Relaxed structures from a DFT study of the gas-phase ligand exchange Al(CH3)2Cl + AlI3 → Al(CH3)ClI + Al(CH3)I2

They can include metastable forms and fragments. Learned potentials proposed many of the starting structures.

A free molecule (1 Al, 1 C, 1 Cl, 3 H and 1 I atoms, singlet), relaxed in ωB97X-D3(BJ):
7
pbc="F F F"
Al -0.917 0.096 0.114
C 0.993 -0.035 -0.114
H 1.414 0.917 -0.478
H 1.271 -0.839 -0.813
H 1.471 -0.25 0.857
Cl -1.773 1.785 0.997
I -2.459 -1.674 -0.563

The products' complex (2 Al, 2 C, 1 Cl, 6 H and 3 I atoms, singlet), relaxed in ωB97X-D3(BJ):
14
pbc="F F F"
Al -1.678 -0.792 0.177
C 2.222 0.928 -0.034
H 2.487 1.885 0.446
H 1.557 1.146 -0.885
H 3.149 0.485 -0.432
C -1.909 0.216 -1.452
H -2.677 0.997 -1.325
H -2.232 -0.44 -2.277
H -0.97 0.706 -1.757
Cl -0.694 0.541 1.748
Al 1.379 -0.264 1.228
I 2.437 -1.013 3.311
I 0.416 -2.357 -0.022
I -3.485 -2.037 1.275

The reactants' complex (2 Al, 2 C, 1 Cl, 6 H and 3 I atoms, singlet), relaxed in ωB97X-D3(BJ):
14
pbc="F F F"
Al -0.247 0.244 -0.494
C 1.35 1.257 -0.905
H 2.172 1.001 -0.217
H 1.169 2.342 -0.823
H 1.698 1.055 -1.932
C -2.003 0.267 -1.308
H -2.691 -0.431 -0.806
H -1.953 -0.02 -2.372
H -2.453 1.274 -1.261
Cl -0.572 0.423 1.806
Al 0.643 -1.426 2.176
I 0.501 -2.31 -0.245
I 2.948 -0.773 2.678
I -0.563 -2.903 3.703

An intermediate (2 Al, 2 C, 1 Cl, 6 H and 3 I atoms, singlet), relaxed in ωB97X-D3(BJ):
14
pbc="F F F"
Al -0.265 0.503 0.963
C 1.563 1.095 1.134
H 1.854 1.137 2.196
H 1.7 2.105 0.713
H 2.259 0.413 0.62
C -0.877 0.281 -1.067
H -1.963 0.445 -1.05
H -0.608 -0.029 -2.095
H -0.374 1.268 -1.045
Cl -1.888 1.59 1.747
Al -0.441 -1.716 -0.739
I -2.324 -2.958 -1.696
I -0.48 -1.958 1.838
I 1.843 -2.176 -1.52
